Relaxed structures from a DFT study of F at the coincidence interface of Mo(001) with TiN(001)

They can include metastable forms and reference structures, such as a clean host or a free molecule. Learned potentials proposed many of the starting structures, and made any amorphous part.

A slab (FMo74N36Ti36), relaxed in r2SCAN with the first 26 atoms held:
147
Lattice="6.3013 6.3013 0 -6.3013 6.3013 0 0 0 35.49" pbc="T T F"
Ti 0.128 2.231 12.841
N -2.032 6.373 12.768
Ti 2.118 4.221 12.874
Ti 0.077 6.375 12.884
Ti -2.03 8.482 12.884
Ti 2.101 8.51 12.869
Ti 0.106 10.506 12.869
Ti -2.035 4.213 12.968
N -4.114 4.291 12.956
N 0.045 4.298 12.969
N 4.235 4.281 12.975
N 2.178 6.338 12.975
Ti -4.191 6.37 12.968
Ti 4.269 6.372 12.971
N 0.043 8.448 12.971
N -4.107 8.45 12.969
N 0.029 0.049 13.082
N -2.054 2.132 13.082
Mo -3.588 4.816 15.112
Mo -0.289 4.812 15.117
Mo 2.977 5.08 15.126
Mo -3.592 8.115 15.117
Mo -0.277 8.128 15.126
Mo -0.518 1.585 15.201
Mo 3.044 7.966 15.172
Mo -0.438 11.449 15.172
N 0.052 2.156 6.526
N -2.043 4.259 6.495
N 2.16 4.264 6.509
N -4.146 6.362 6.495
N 0.057 6.362 6.499
N 4.257 6.362 6.512
N -2.044 8.463 6.499
N 2.162 8.459 6.517
N 0.053 10.567 6.518
Ti 0.056 0.059 6.684
Ti -2.044 2.161 6.684
Ti 2.157 2.159 6.675
Ti -4.143 4.262 6.677
Ti 0.055 4.263 6.675
Ti 4.256 4.261 6.679
Ti -2.045 6.362 6.652
Ti 2.158 6.36 6.679
Ti 0.056 8.46 6.673
N -2.045 6.361 8.646
N 0.056 0.061 8.691
N -2.043 2.16 8.691
Ti 0.06 2.164 8.718
N 2.158 2.157 8.674
N -4.142 4.264 8.68
Ti -2.045 4.257 8.668
N 0.053 4.263 8.674
Ti 2.15 4.254 8.69
N 4.259 4.261 8.679
Ti -4.149 6.361 8.668
Ti 0.06 6.362 8.677
N 2.157 6.363 8.679
Ti 4.259 6.363 8.692
Ti -2.043 8.465 8.677
N 0.055 8.46 8.669
Ti 2.151 8.468 8.702
Ti 0.062 10.557 8.701
Ti 0.04 0.058 10.831
Ti -2.046 2.144 10.833
N 0.057 2.162 10.809
N -2.043 4.249 10.832
Ti -4.121 4.285 10.79
Ti 0.038 4.279 10.782
N 2.156 4.259 10.808
Ti 4.254 4.294 10.809
Ti -2.057 6.348 10.799
N -4.156 6.362 10.831
N 0.064 6.363 10.81
Ti 2.19 6.358 10.807
Ti -4.126 8.443 10.782
N -2.042 8.47 10.81
Ti 0.047 8.452 10.769
N 2.158 8.463 10.813
N 0.058 10.563 10.813
N 4.263 6.367 10.853
Mo 1.244 3.347 16.614
Mo -1.91 6.49 16.564
Mo 1.227 6.498 16.615
Mo -1.905 9.628 16.61
Mo 1.234 9.636 16.624
Mo -1.907 3.365 16.653
Mo -5.037 6.496 16.651
Mo 4.386 6.486 16.807
Mo -3.476 4.923 18.234
Mo -0.334 4.929 18.229
Mo 2.806 4.905 18.233
Mo -3.47 8.067 18.231
Mo -0.339 8.061 18.227
Mo 2.799 8.077 18.247
Mo -0.323 11.2 18.25
Mo -0.32 1.777 18.258
Mo 1.244 3.342 19.794
Mo -1.906 3.351 19.805
Mo -5.049 6.49 19.8
Mo -1.908 6.495 19.768
Mo 1.235 6.489 19.798
Mo -1.909 9.635 19.787
Mo 1.243 9.642 19.805
Mo 4.395 6.491 19.855
Mo -0.329 1.767 21.393
Mo -3.478 4.914 21.382
Mo -0.329 4.917 21.379
Mo 2.817 4.913 21.386
Mo -3.478 8.064 21.382
Mo -0.334 8.065 21.375
Mo 2.821 8.067 21.383
Mo -0.328 11.215 21.389
Mo 1.244 3.345 22.948
Mo -5.058 6.49 22.943
Mo -1.902 6.488 22.946
Mo -1.907 3.338 22.963
Mo 1.249 6.494 22.98
Mo 4.395 6.491 22.976
Mo -1.907 9.643 22.952
Mo 1.245 9.636 22.975
Mo -0.349 1.767 24.528
Mo -3.471 4.899 24.526
Mo -0.33 4.932 24.529
Mo 2.82 4.935 24.528
Mo -3.458 8.061 24.523
Mo -0.319 8.06 24.515
Mo 2.81 8.064 24.509
Mo -0.335 11.204 24.526
Mo -1.907 3.344 26.148
Mo 1.255 3.346 26.084
Mo -5.054 6.478 26.065
Mo -1.882 6.505 26.142
Mo 4.37 6.505 26.136
Mo -1.89 9.638 26.125
Mo 1.245 6.487 26.188
Mo 1.249 9.618 26.168
Mo -0.486 8.144 27.54
Mo 2.931 8.076 27.517
Mo -0.22 1.767 27.649
Mo 2.769 4.74 27.609
Mo -0.311 4.889 27.632
Mo -3.555 4.975 27.586
Mo -3.49 7.988 27.638
Mo -0.257 11.32 27.587
Mo 1.152 3.355 28.995
Mo -5.007 6.505 28.993
F -0.09 4.798 29.803
